Relaxed structures: CaFI on GaSe

In the stack, the two sheets are strained by up to about 3% to share a cell.

The stack (Ca24F24Ga30I24Se30), relaxed in r2SCAN+rVV10:
132
Lattice="11.264 0 0 -5.632 16.5808 0 0 0 28.3237" pbc="T T F"
Se 1.875 1.11 7.014
Se 5.631 1.113 7.015
Se 9.384 1.114 7.015
Se -0.002 4.426 7.018
Se 3.756 4.425 7.018
Se 7.509 4.426 7.021
Se -1.881 7.745 7.019
Se 1.875 7.746 7.019
Se 5.632 7.746 7.019
Se -3.756 11.057 7.015
Se -0.002 11.059 7.015
Se 3.754 11.06 7.015
Se -1.877 14.375 7.021
Se 1.878 14.379 7.022
Se 5.633 14.376 7.021
Ga 7.506 0.002 8.166
Ga 1.879 3.307 8.161
Ga 5.634 3.308 8.167
Ga 9.388 3.308 8.168
Ga -0.004 6.625 8.161
Ga 3.752 6.625 8.16
Ga 7.506 6.625 8.165
Ga -1.878 9.946 8.167
Ga 1.876 9.948 8.163
Ga 5.63 9.946 8.166
Ga -3.753 13.251 8.164
Ga 0.002 13.253 8.165
Ga 3.756 13.254 8.164
Ga -1.88 16.578 8.162
Ga 5.627 16.579 8.163
Ga 7.509 0.004 10.604
Ga 1.878 3.31 10.587
Ga 5.635 3.309 10.602
Ga 9.387 3.309 10.605
Ga 0.001 6.624 10.593
Ga 3.759 6.626 10.589
Ga 7.511 6.621 10.603
Ga -1.875 9.945 10.603
Ga 5.631 9.946 10.602
Ga 1.878 9.954 10.594
Ga -3.753 13.25 10.595
Ga 0.005 13.255 10.598
Ga 3.756 13.257 10.598
Ga -1.873 16.576 10.593
Ga 5.629 16.578 10.596
Se 1.88 1.108 11.722
Se 0.01 4.428 11.735
Se 3.746 4.428 11.727
Se -1.873 7.741 11.749
Se 5.627 7.743 11.746
Se 1.88 7.753 11.72
Se -3.755 11.052 11.749
Se 0.002 11.063 11.747
Se 3.751 11.066 11.744
Se -1.881 14.37 11.733
Se 1.879 14.384 11.746
Se 5.638 14.373 11.737
Se 5.625 1.112 11.753
Se 9.392 1.113 11.757
Se 7.508 4.426 11.76
I 1.714 1.561 15.492
I 7.352 1.552 15.461
I -1.111 4.314 15.475
I 4.545 4.313 15.484
I 1.715 7.066 15.486
I 7.352 7.077 15.459
I -1.103 9.839 15.46
I 4.538 9.834 15.464
I -3.915 12.616 15.461
I 1.717 12.598 15.457
I -1.092 15.378 15.469
I 4.527 15.373 15.463
Ca 4.536 1.552 17.133
Ca 10.164 1.552 17.132
Ca 1.717 4.315 17.136
Ca 7.351 4.315 17.131
Ca -1.1 7.078 17.131
Ca 4.536 7.078 17.132
Ca 1.718 9.842 17.131
Ca 7.35 9.84 17.129
Ca -1.098 12.605 17.129
Ca 4.534 12.606 17.129
Ca -3.914 15.369 17.132
Ca 1.718 15.37 17.129
F 0.309 0.169 18.407
F 3.127 0.169 18.407
F 5.944 0.17 18.408
F 8.758 0.17 18.407
F 0.309 2.934 18.409
F 3.128 2.934 18.409
F 5.944 2.932 18.408
F 8.758 2.933 18.408
F 0.309 5.696 18.409
F 3.128 5.697 18.409
F 5.944 5.698 18.408
F 8.758 5.698 18.408
F -2.506 8.461 18.407
F 0.31 8.462 18.406
F 3.127 8.461 18.406
F 5.944 8.46 18.407
F -2.506 11.224 18.405
F 0.31 11.224 18.405
F 3.127 11.224 18.405
F 5.943 11.224 18.404
F -2.505 13.987 18.406
F 0.311 13.987 18.405
F 3.126 13.987 18.405
F 5.942 13.987 18.406
Ca 1.718 1.552 19.682
Ca 7.35 1.552 19.684
Ca -1.099 4.315 19.683
Ca 4.535 4.315 19.682
Ca 1.718 7.078 19.682
Ca 7.35 7.078 19.684
Ca -1.098 9.841 19.683
Ca 4.534 9.841 19.683
Ca -3.914 12.605 19.683
Ca 1.718 12.605 19.683
Ca -1.098 15.369 19.683
Ca 4.534 15.369 19.683
I 4.533 1.551 21.346
I 10.165 1.551 21.346
I 1.717 4.315 21.346
I 7.349 4.315 21.347
I -1.099 7.079 21.346
I 4.533 7.079 21.346
I 1.717 9.842 21.346
I 7.349 9.842 21.346
I -1.099 12.605 21.346
I 4.533 12.605 21.346
I -3.915 15.369 21.346
I 1.717 15.368 21.346
